Relaxed structures from a DFT study of these cases:
- Ta in place of one W atom 1.2 Å below the Si-terminated tetragonal WSi2(112) surface
- Ta in place of one W atom 3.1 Å below the Si-terminated tetragonal WSi2(112) surface
- Ta in place of one W atom 5.1 Å below the Si-terminated tetragonal WSi2(112) surface

They can include metastable forms, forms that only their symmetry keeps from distorting, and reference structures, such as a clean host or a free molecule. Many lattices were held, and may come from another functional. Learned potentials proposed many of the starting structures, and made any amorphous part.

A slab (48 Si, 1 Ta and 19 W atoms), relaxed in rev-vdW-DF2 with the first 20 atoms held:
68
Lattice="9.1245 0 0 -4.5622 9.0855 0 0 0 24" pbc="T T F"
Si 2.281 3.577 5.5
Si 6.843 3.577 5.5
Si -2.281 8.12 5.5
Si 2.281 8.12 5.5
Si 0 2.423 6.17
Si 4.562 2.423 6.17
Si 0 6.966 6.17
Si 4.562 6.966 6.17
W 2.281 1.302 6.821
W 6.843 1.302 6.821
W -2.281 5.844 6.821
W 2.281 5.844 6.821
Si 0 0.18 7.473
Si 4.562 0.18 7.473
Si 0 4.723 7.473
Si 4.562 4.723 7.473
Si 2.281 3.569 8.143
Si 6.843 3.569 8.143
Si -2.281 8.111 8.143
Si 2.281 8.111 8.143
W -0.001 2.439 8.811
W 4.562 2.439 8.81
W 0 6.98 8.811
W 4.561 6.98 8.81
Si 2.281 1.302 9.418
Si 6.842 1.3 9.419
Si -2.282 5.843 9.417
Si 2.281 5.845 9.424
Si 0.002 0.156 10.109
Si 4.563 0.156 10.108
Si 0.003 4.702 10.114
Si 4.563 4.701 10.114
W 2.282 3.57 10.758
W 6.843 3.57 10.76
W -2.282 8.111 10.752
W 2.281 8.114 10.762
Si 0.003 2.447 11.464
Si 4.56 2.445 11.464
Si 0.004 6.988 11.467
Si 4.559 6.987 11.467
Si 2.281 1.297 12.095
Si 6.844 1.289 12.094
Si -2.279 5.839 12.093
Si 2.283 5.834 12.123
W 0.001 0.162 12.725
W 4.562 0.161 12.726
W 0.002 4.704 12.733
W 4.565 4.701 12.736
Si 6.846 3.549 13.342
Si -2.276 8.09 13.332
Si 2.284 3.552 13.358
Si 2.284 8.086 13.369
Si -0.004 2.464 14.256
Si 4.563 2.464 14.26
Si -0.01 7.009 14.274
Si 4.562 7.006 14.267
W 6.849 1.26 14.65
W -2.274 5.812 14.642
W 2.284 1.256 14.651
Ta 2.289 5.789 14.773
Si -0.022 0.188 15.345
Si 4.525 0.195 15.347
Si -0.052 4.705 15.369
Si 4.6 4.708 15.38
Si 6.769 3.477 15.84
Si -2.447 8.016 15.829
Si 2.19 3.418 15.869
Si 2.104 8.089 15.894

A slab (48 Si, 1 Ta and 19 W atoms), relaxed in rev-vdW-DF2 with the first 20 atoms held:
68
Lattice="9.1245 0 0 -4.5622 9.0855 0 0 0 24" pbc="T T F"
Si 2.281 3.577 5.5
Si 6.843 3.577 5.5
Si -2.281 8.12 5.5
Si 2.281 8.12 5.5
Si 0 2.423 6.17
Si 4.562 2.423 6.17
Si 0 6.966 6.17
Si 4.562 6.966 6.17
W 2.281 1.302 6.821
W 6.843 1.302 6.821
W -2.281 5.844 6.821
W 2.281 5.844 6.821
Si 0 0.18 7.473
Si 4.562 0.18 7.473
Si 0 4.723 7.473
Si 4.562 4.723 7.473
Si 2.281 3.569 8.143
Si 6.843 3.569 8.143
Si -2.281 8.111 8.143
Si 2.281 8.111 8.143
W -0.001 2.436 8.806
W 4.562 2.44 8.818
W -0.001 6.982 8.81
W 4.562 6.978 8.814
Si 2.279 1.3 9.418
Si 6.844 1.3 9.418
Si -2.282 5.843 9.419
Si 2.281 5.843 9.419
Si 0.002 0.157 10.108
Si 4.563 0.155 10.114
Si 0.002 4.694 10.108
Si 4.565 4.701 10.118
W 2.279 3.569 10.762
W 6.845 3.569 10.763
W -2.287 8.115 10.76
W 2.286 8.116 10.759
Si 0 2.428 11.448
Si 4.564 2.445 11.472
Si 0.002 6.992 11.461
Si 4.563 6.986 11.467
Si 2.28 1.29 12.101
Si 6.842 1.291 12.102
Si -2.289 5.843 12.107
Si 2.292 5.844 12.108
W 0 0.152 12.73
W 4.563 0.167 12.732
W 4.564 4.699 12.749
Ta 0.001 4.711 12.786
Si 2.312 3.544 13.349
Si 6.826 3.545 13.36
Si -2.281 8.093 13.357
Si 2.287 8.093 13.357
Si -0.019 2.447 14.234
Si 4.551 2.455 14.253
Si -0.009 7.016 14.281
Si 4.553 7.01 14.262
W 2.292 1.253 14.667
W 6.842 1.25 14.666
W -2.282 5.805 14.677
W 2.296 5.808 14.674
Si -0.033 0.187 15.358
Si 4.532 0.186 15.358
Si 4.53 4.74 15.385
Si -0.043 4.76 15.462
Si 2.01 3.459 15.828
Si 6.629 3.457 15.857
Si -2.479 8.018 15.872
Si 2.07 8.008 15.872

A slab (48 Si, 1 Ta and 19 W atoms), relaxed in rev-vdW-DF2 with the first 20 atoms held:
68
Lattice="9.1245 0 0 -4.5622 9.0855 0 0 0 24" pbc="T T F"
Si 2.281 3.577 5.5
Si 6.843 3.577 5.5
Si -2.281 8.12 5.5
Si 2.281 8.12 5.5
Si 0 2.423 6.17
Si 4.562 2.423 6.17
Si 0 6.966 6.17
Si 4.562 6.966 6.17
W 2.281 1.302 6.821
W 6.843 1.302 6.821
W -2.281 5.844 6.821
W 2.281 5.844 6.821
Si 0 0.18 7.473
Si 4.562 0.18 7.473
Si 0 4.723 7.473
Si 4.562 4.723 7.473
Si 2.281 3.569 8.143
Si 6.843 3.569 8.143
Si -2.281 8.111 8.143
Si 2.281 8.111 8.143
W 0.004 2.442 8.81
W 4.558 2.442 8.809
W -0.005 6.975 8.813
W 4.567 6.976 8.813
Si 2.282 1.3 9.422
Si 6.843 1.307 9.421
Si -2.281 5.843 9.428
Si 2.282 5.828 9.41
Si 0.017 0.162 10.115
Si 4.552 0.161 10.115
Si 0.002 4.698 10.119
Si 4.566 4.697 10.118
W 2.283 3.562 10.765
W 6.845 3.573 10.769
W -2.279 8.11 10.766
Ta 2.283 8.109 10.773
Si 0.004 2.443 11.469
Si 4.563 2.444 11.468
Si -0.009 6.979 11.473
Si 4.576 6.979 11.474
Si 2.285 1.291 12.105
Si 6.848 1.306 12.127
Si -2.278 5.834 12.108
Si 2.286 5.829 12.122
W 0.007 0.162 12.746
W 4.563 0.161 12.746
W 0 4.695 12.748
W 4.572 4.694 12.749
Si 2.288 3.546 13.359
Si 6.851 3.55 13.366
Si -2.275 8.089 13.358
Si 2.291 8.095 13.384
Si -0.002 2.462 14.267
Si 4.564 2.462 14.263
Si -0.006 6.999 14.27
Si 4.565 7.002 14.276
W 2.291 1.259 14.668
W 6.853 1.265 14.682
W -2.271 5.804 14.67
W 2.291 5.79 14.683
Si -0.017 0.184 15.375
Si 4.54 0.185 15.373
Si -0.02 4.718 15.373
Si 4.546 4.72 15.373
Si 2.135 3.467 15.879
Si 6.691 3.476 15.889
Si -2.445 8.011 15.88
Si 2.108 8.011 15.872
